Relaxed structures: Pm-3m ScRh3(100) on P63/mcm Zr5Ge3(10-10)

6 cells of ScRh3(100) on 2 of Zr5Ge3(10-10), with [011] along [0001]; the film is strained by +1.7% and −2.3% in the plane and +0.5% along its normal. The learned potential PET-MAD placed the film on the substrate, for up to three pairs of terminations. DFT then relaxed up to 6 Å on each side of the interface, with the rest of the substrate held and the rest of the film rigid, and the same atoms of each slab alone.

The interface (24 Ge, 54 Rh, 18 Sc and 40 Zr atoms), relaxed in r2SCAN+rVV10:
136
Lattice="5.5944 0 0 0 16.1231 0 0 0 38.4" pbc="T T F"
Ge 4.195 2.456 7.318
Ge 1.397 5.614 7.318
Ge 4.195 10.518 7.318
Ge 1.397 13.675 7.318
Zr 0 0.009 7.667
Zr 2.799 0.002 7.668
Zr 0 8.07 7.667
Zr 2.799 8.063 7.668
Zr 1.401 3.02 8.184
Zr 4.196 5.054 8.171
Zr 1.401 11.081 8.184
Zr 4.196 13.116 8.171
Ge 1.399 0.918 9.982
Zr 4.194 2.017 10.027
Zr 1.397 6.045 10.027
Ge 4.197 7.144 9.981
Ge 1.399 8.98 9.982
Zr 4.194 10.079 10.027
Zr 1.397 14.106 10.027
Ge 4.197 15.206 9.981
Zr 1.397 3.014 11.765
Zr 4.194 5.05 11.764
Zr 1.397 11.075 11.765
Zr 4.194 13.111 11.764
Zr 0 0 12.329
Zr 2.797 0 12.329
Zr 0 8.062 12.329
Zr 2.797 8.062 12.329
Ge 4.196 2.468 12.709
Ge 1.399 5.594 12.709
Ge 4.196 10.529 12.709
Ge 1.399 13.656 12.709
Ge 1.399 1.563 14.275
Ge 4.196 6.498 14.275
Ge 1.399 9.625 14.275
Ge 4.196 14.56 14.275
Zr 0 4.031 14.656
Zr 2.797 4.031 14.656
Zr 0 12.092 14.656
Zr 2.797 12.092 14.656
Zr 4.194 1.017 15.204
Zr 1.403 7.043 15.191
Zr 4.2 9.081 15.191
Zr 1.397 15.107 15.204
Ge 1.415 4.919 16.949
Ge 4.212 11.205 16.949
Zr 1.454 1.948 17.004
Ge 4.203 3.073 17.005
Zr 4.213 6.032 16.954
Zr 1.416 10.092 16.954
Ge 1.406 13.051 17.005
Zr 4.252 14.175 17.004
Zr 1.413 7.037 18.718
Zr 4.21 9.088 18.719
Zr 4.428 1.136 19.089
Zr 1.631 14.99 19.088
Zr 2.752 4.113 19.323
Zr 5.567 4.057 19.257
Zr 5.55 12.013 19.323
Zr 2.77 12.068 19.258
Ge 4.357 6.526 19.593
Ge 1.559 9.599 19.593
Ge 1.693 1.53 19.709
Ge 4.49 14.595 19.708
Rh 2.724 7.838 21.036
Rh 5.521 8.288 21.036
Rh 0.917 5.728 21.16
Rh 3.714 10.398 21.16
Rh 0.371 0.048 21.256
Rh 3.454 2.622 21.348
Rh 0.657 13.503 21.348
Rh 3.168 16.078 21.256
Rh 0.513 2.805 21.421
Rh 3.31 13.321 21.421
Rh 3.563 5.347 21.533
Rh 0.766 10.779 21.533
Rh 1.954 1.339 23.277
Sc 1.973 4.031 23.348
Sc 4.77 12.096 23.348
Rh 4.751 14.788 23.277
Sc 4.742 1.312 23.391
Rh 4.788 3.996 23.397
Rh 2.048 6.702 23.397
Sc 4.871 6.763 23.358
Sc 2.074 9.363 23.358
Rh 4.846 9.424 23.397
Rh 1.99 12.13 23.397
Sc 1.945 14.815 23.391
Rh 0.58 0 25.298
Rh 3.377 0.004 25.298
Rh 0.617 2.674 25.303
Rh 3.378 2.689 25.294
Rh 0.595 5.362 25.311
Rh 3.409 5.384 25.296
Rh 0.663 8.052 25.31
Rh 3.459 8.074 25.31
Rh 0.611 10.742 25.296
Rh 3.393 10.764 25.311
Rh 0.581 13.437 25.294
Rh 3.413 13.452 25.302
Sc 4.799 1.347 27.238
Sc 2.002 4.034 27.238
Sc 4.799 6.721 27.238
Sc 2.002 9.408 27.238
Sc 4.799 12.096 27.238
Sc 2.002 14.783 27.238
Rh 2.003 1.345 27.255
Rh 4.8 4.032 27.255
Rh 2.003 6.719 27.255
Rh 4.8 9.406 27.255
Rh 2.003 12.093 27.255
Rh 4.8 14.78 27.255
Rh 0.605 0 29.19
Rh 3.404 0.001 29.191
Rh 0.607 2.688 29.191
Rh 3.402 2.687 29.19
Rh 0.605 5.374 29.19
Rh 3.404 5.375 29.191
Rh 0.607 8.063 29.191
Rh 3.402 8.062 29.19
Rh 0.605 10.749 29.19
Rh 3.404 10.75 29.191
Rh 0.607 13.437 29.191
Rh 3.402 13.436 29.19
Rh 2.008 1.345 31.081
Sc 4.805 1.347 31.112
Sc 2.008 4.034 31.112
Rh 4.806 4.032 31.081
Rh 2.008 6.719 31.081
Sc 4.805 6.721 31.112
Sc 2.008 9.409 31.112
Rh 4.806 9.406 31.081
Rh 2.008 12.094 31.081
Sc 4.805 12.096 31.112
Sc 2.008 14.783 31.112
Rh 4.806 14.781 31.081

The strained slab of Pm-3m ScRh3(100) alone (54 Rh and 18 Sc atoms), relaxed in r2SCAN+rVV10:
72
Lattice="5.5944 0 0 0 16.1231 0 0 0 23.04" pbc="T T F"
Rh 2.102 7.896 6.602
Rh 4.9 8.237 6.602
Rh 0.702 0.005 6.83
Rh 3.5 0.005 6.829
Rh 0.721 2.766 6.816
Rh 3.481 2.766 6.816
Rh 0.704 5.627 6.829
Rh 3.499 5.626 6.83
Rh 0.702 10.506 6.83
Rh 3.501 10.506 6.83
Rh 0.685 13.366 6.816
Rh 3.517 13.367 6.816
Sc 4.899 1.377 8.646
Sc 2.101 14.757 8.646
Rh 2.102 1.359 8.696
Sc 2.101 4.054 8.652
Rh 4.898 4.076 8.695
Sc 4.899 6.793 8.722
Sc 2.102 9.34 8.722
Rh 2.101 12.057 8.695
Sc 4.898 12.079 8.652
Rh 4.899 14.774 8.695
Rh 2.102 6.68 8.845
Rh 4.899 9.453 8.845
Rh 0.702 0.005 10.621
Rh 3.5 0.005 10.621
Rh 0.703 2.692 10.625
Rh 3.5 2.692 10.625
Rh 0.703 13.441 10.625
Rh 3.499 13.441 10.625
Rh 0.679 5.357 10.656
Rh 3.523 5.357 10.656
Rh 0.703 8.066 10.679
Rh 3.5 8.067 10.679
Rh 0.725 10.776 10.656
Rh 3.477 10.776 10.656
Rh 2.101 1.348 12.599
Sc 4.897 1.35 12.583
Sc 2.1 4.037 12.583
Rh 4.899 4.035 12.599
Rh 2.101 6.722 12.599
Sc 4.897 6.725 12.583
Sc 2.1 9.412 12.583
Rh 4.899 9.41 12.599
Rh 2.101 12.097 12.599
Sc 4.897 12.099 12.583
Sc 2.1 14.786 12.583
Rh 4.899 14.784 12.599
Rh 0.703 0.003 14.534
Rh 3.502 0.005 14.535
Rh 0.705 2.692 14.535
Rh 3.5 2.691 14.534
Rh 0.703 5.378 14.534
Rh 3.502 5.379 14.535
Rh 0.705 8.066 14.535
Rh 3.5 8.065 14.534
Rh 0.703 10.752 14.534
Rh 3.502 10.753 14.535
Rh 0.705 13.44 14.535
Rh 3.5 13.439 14.534
Rh 2.107 1.348 16.425
Rh 4.904 4.035 16.425
Rh 2.107 6.723 16.425
Rh 4.904 9.41 16.425
Rh 2.107 12.097 16.425
Rh 4.904 14.784 16.425
Sc 4.903 1.351 16.456
Sc 2.106 4.038 16.456
Sc 4.903 6.725 16.456
Sc 2.106 9.412 16.456
Sc 4.903 12.099 16.456
Sc 2.106 14.787 16.456

The interface (24 Ge, 54 Rh, 18 Sc and 40 Zr atoms), relaxed in r2SCAN+rVV10:
136
Lattice="5.5944 0 0 0 16.1231 0 0 0 38.4" pbc="T T F"
Zr 1.394 2.218 7.39
Ge 4.195 3.056 7.357
Ge 1.401 5.006 7.357
Zr 4.193 5.842 7.392
Zr 1.394 10.279 7.39
Ge 4.195 11.118 7.357
Ge 1.401 13.067 7.357
Zr 4.193 13.904 7.392
Zr 4.196 0.999 9.079
Zr 1.398 7.061 9.081
Zr 4.196 9.061 9.079
Zr 1.398 15.123 9.081
Zr 0 4.031 9.684
Zr 2.797 4.029 9.685
Zr 0 12.093 9.684
Zr 2.797 12.091 9.685
Ge 1.399 1.563 10.019
Ge 4.197 6.497 10.019
Ge 1.399 9.625 10.019
Ge 4.197 14.558 10.019
Ge 4.197 2.457 11.595
Ge 1.401 5.602 11.598
Ge 4.197 10.519 11.595
Ge 1.401 13.664 11.598
Zr 0 0 11.979
Zr 2.797 0 11.979
Zr 0 8.062 11.979
Zr 2.797 8.062 11.979
Zr 1.399 3.007 12.533
Zr 4.196 5.054 12.533
Zr 1.399 11.069 12.533
Zr 4.196 13.116 12.533
Ge 1.399 0.904 14.306
Zr 4.196 1.984 14.306
Zr 1.399 6.078 14.306
Ge 4.196 7.157 14.306
Ge 1.399 8.966 14.306
Zr 4.196 10.045 14.306
Zr 1.399 14.14 14.306
Ge 4.196 15.219 14.306
Zr 1.392 3.032 16.041
Zr 4.189 13.092 16.041
Zr 4.193 5.038 16.053
Zr 1.396 11.087 16.052
Zr 2.813 0.01 16.633
Zr 0.016 16.115 16.633
Zr 0.004 8.036 16.653
Zr 2.802 8.089 16.653
Ge 4.193 2.485 17.002
Ge 1.418 5.576 17.002
Ge 4.215 10.548 17.002
Ge 1.395 13.64 17.002
Ge 1.429 1.585 18.512
Ge 4.227 14.54 18.512
Ge 4.196 6.473 18.565
Ge 1.398 9.653 18.565
Zr 5.533 4.041 19.033
Zr 2.736 12.084 19.032
Zr 2.729 4.004 19.089
Zr 5.527 12.121 19.09
Zr 4.35 1.062 19.485
Zr 1.503 6.994 19.496
Zr 4.3 9.133 19.498
Zr 1.553 15.062 19.484
Rh 0.984 2.385 20.919
Rh 3.789 13.74 20.917
Rh 3.725 5.55 21.006
Rh 0.922 10.571 21.007
Rh 3.597 2.789 21.291
Rh 0.814 5.203 21.279
Rh 3.603 10.923 21.279
Rh 0.808 13.333 21.29
Rh 3.091 0.08 21.463
Rh 0.353 7.979 21.46
Rh 3.151 8.14 21.46
Rh 0.294 16.041 21.462
Sc 2.095 4.026 23.238
Rh 4.862 4.062 23.231
Rh 2.063 12.061 23.235
Sc 4.891 12.098 23.235
Rh 1.913 1.395 23.332
Sc 4.753 1.411 23.338
Rh 1.949 6.668 23.285
Rh 4.747 9.456 23.283
Sc 1.955 14.714 23.34
Rh 4.71 14.728 23.332
Sc 4.717 6.671 23.373
Sc 1.92 9.452 23.371
Rh 0.568 0.009 25.23
Rh 0.572 2.713 25.247
Rh 3.377 2.692 25.243
Rh 0.607 5.361 25.24
Rh 0.564 8.055 25.236
Rh 3.361 8.069 25.236
Rh 0.583 10.758 25.25
Rh 3.405 10.762 25.24
Rh 0.58 13.432 25.243
Rh 3.369 13.41 25.247
Rh 3.366 16.115 25.23
Rh 3.382 5.365 25.25
Rh 1.981 1.343 27.19
Sc 4.776 1.345 27.173
Sc 1.979 4.033 27.173
Rh 4.778 4.03 27.19
Rh 1.981 6.718 27.19
Sc 4.776 6.72 27.173
Sc 1.979 9.407 27.173
Rh 4.778 9.405 27.19
Rh 1.981 12.092 27.19
Sc 4.776 12.094 27.173
Sc 1.979 14.781 27.173
Rh 4.778 14.779 27.19
Rh 0.583 -0.001 29.125
Rh 3.382 0 29.126
Rh 0.585 2.687 29.126
Rh 3.38 2.686 29.125
Rh 0.583 5.373 29.125
Rh 3.382 5.374 29.126
Rh 0.585 8.061 29.126
Rh 3.38 8.06 29.125
Rh 0.583 10.747 29.125
Rh 3.382 10.748 29.126
Rh 0.585 13.436 29.126
Rh 3.38 13.434 29.125
Rh 1.986 1.343 31.016
Sc 4.783 1.346 31.047
Sc 1.986 4.033 31.047
Rh 4.783 4.031 31.016
Rh 1.986 6.718 31.016
Sc 4.783 6.72 31.047
Sc 1.986 9.407 31.047
Rh 4.783 9.405 31.016
Rh 1.986 12.092 31.016
Sc 4.783 12.094 31.047
Sc 1.986 14.782 31.047
Rh 4.783 14.779 31.016

The interface (24 Ge, 54 Rh, 18 Sc and 40 Zr atoms), relaxed in r2SCAN+rVV10:
136
Lattice="5.5944 0 0 0 16.1231 0 0 0 38.4" pbc="T T F"
Zr 4.196 1.087 7.47
Zr 1.399 6.982 7.469
Zr 4.196 9.148 7.47
Zr 1.399 15.044 7.469
Zr 2.801 4.033 7.867
Zr 5.593 4.032 7.866
Zr 2.801 12.095 7.867
Zr 5.593 12.094 7.866
Ge 1.402 1.574 8.125
Ge 4.201 6.493 8.13
Ge 1.402 9.635 8.125
Ge 4.201 14.554 8.13
Ge 4.196 2.502 9.854
Ge 1.4 5.562 9.854
Ge 4.196 10.564 9.854
Ge 1.4 13.623 9.854
Zr 0 0.003 10.153
Zr 2.797 0.001 10.153
Zr 0 8.065 10.153
Zr 2.797 8.062 10.153
Zr 1.398 2.999 10.761
Zr 4.195 5.065 10.762
Zr 1.398 11.06 10.761
Zr 4.195 13.126 10.762
Ge 1.399 0.904 12.515
Zr 4.196 1.984 12.515
Zr 1.399 6.078 12.515
Ge 4.196 7.157 12.515
Ge 1.399 8.966 12.515
Zr 4.196 10.045 12.515
Zr 1.399 14.14 12.515
Ge 4.196 15.219 12.515
Zr 1.399 3.007 14.289
Zr 4.196 5.054 14.289
Zr 1.399 11.069 14.289
Zr 4.196 13.116 14.289
Zr 0 0.002 14.834
Zr 2.797 0.002 14.834
Zr 0 8.06 14.834
Zr 2.798 8.06 14.834
Ge 4.196 2.467 15.232
Ge 1.398 5.595 15.232
Ge 4.196 10.532 15.225
Ge 1.399 13.653 15.225
Ge 1.399 1.568 16.768
Ge 4.196 6.494 16.768
Ge 1.399 9.633 16.772
Ge 4.196 14.552 16.772
Zr 0 4.031 17.202
Zr 2.798 4.031 17.2
Zr 0 12.092 17.205
Zr 2.798 12.092 17.204
Zr 4.197 0.986 17.729
Zr 1.399 7.076 17.729
Zr 4.196 9.06 17.7
Zr 1.399 15.125 17.701
Zr 1.401 2.183 19.458
Ge 4.198 2.917 19.518
Ge 1.398 5.145 19.519
Zr 4.195 5.88 19.458
Zr 1.4 10.286 19.456
Ge 4.197 10.934 19.532
Ge 1.399 13.249 19.532
Zr 4.196 13.898 19.456
Rh 2.928 1.269 21.187
Rh 5.483 1.273 21.195
Rh 0.001 4.029 21.187
Rh 2.798 4.029 21.186
Rh 0.115 6.783 21.199
Rh 2.671 6.788 21.191
Rh 2.905 9.313 21.223
Rh 5.496 9.313 21.226
Rh 0.001 12.091 21.194
Rh 2.798 12.091 21.195
Rh 0.101 14.867 21.228
Rh 2.692 14.868 21.225
Rh 1.4 2.645 23.123
Rh 4.197 5.412 23.124
Sc 1.401 10.738 23.142
Sc 4.196 13.443 23.142
Sc 4.196 2.69 23.244
Sc 1.401 5.367 23.246
Rh 4.198 10.749 23.173
Rh 1.399 13.431 23.174
Sc 1.402 0.011 23.288
Sc 4.195 8.048 23.288
Rh 1.4 8.106 23.251
Rh 4.197 16.076 23.252
Rh 0.002 4.029 25.121
Rh 2.799 4.029 25.123
Rh 0.001 12.091 25.126
Rh 2.799 12.09 25.126
Rh 0.006 1.349 25.151
Rh 2.793 1.349 25.152
Rh 2.804 6.709 25.152
Rh 5.591 6.709 25.151
Rh 0 9.421 25.154
Rh 2.798 9.421 25.154
Rh 0.003 14.76 25.154
Rh 2.798 14.76 25.154
Sc 1.399 0 27.079
Rh 1.4 2.685 27.096
Sc 4.196 2.687 27.079
Sc 1.399 5.374 27.079
Rh 4.197 5.372 27.096
Rh 1.4 8.059 27.096
Sc 4.196 8.061 27.079
Sc 1.399 10.748 27.079
Rh 4.197 10.746 27.096
Rh 1.4 13.433 27.096
Sc 4.196 13.436 27.079
Rh 4.197 16.121 27.096
Rh 0.002 1.34 29.031
Rh 2.801 1.341 29.032
Rh 0.004 4.028 29.032
Rh 2.799 4.027 29.031
Rh 0.002 6.714 29.031
Rh 2.801 6.715 29.032
Rh 0.004 9.403 29.032
Rh 2.799 9.402 29.031
Rh 0.002 12.089 29.031
Rh 2.801 12.09 29.032
Rh 0.004 14.777 29.032
Rh 2.799 14.776 29.031
Rh 1.405 2.685 30.922
Rh 4.202 5.372 30.922
Rh 1.405 8.059 30.922
Rh 4.202 10.746 30.922
Rh 1.405 13.434 30.922
Rh 4.202 16.121 30.922
Sc 1.405 0 30.953
Sc 4.202 2.687 30.953
Sc 1.405 5.374 30.953
Sc 4.202 8.062 30.953
Sc 1.405 10.749 30.953
Sc 4.202 13.436 30.953
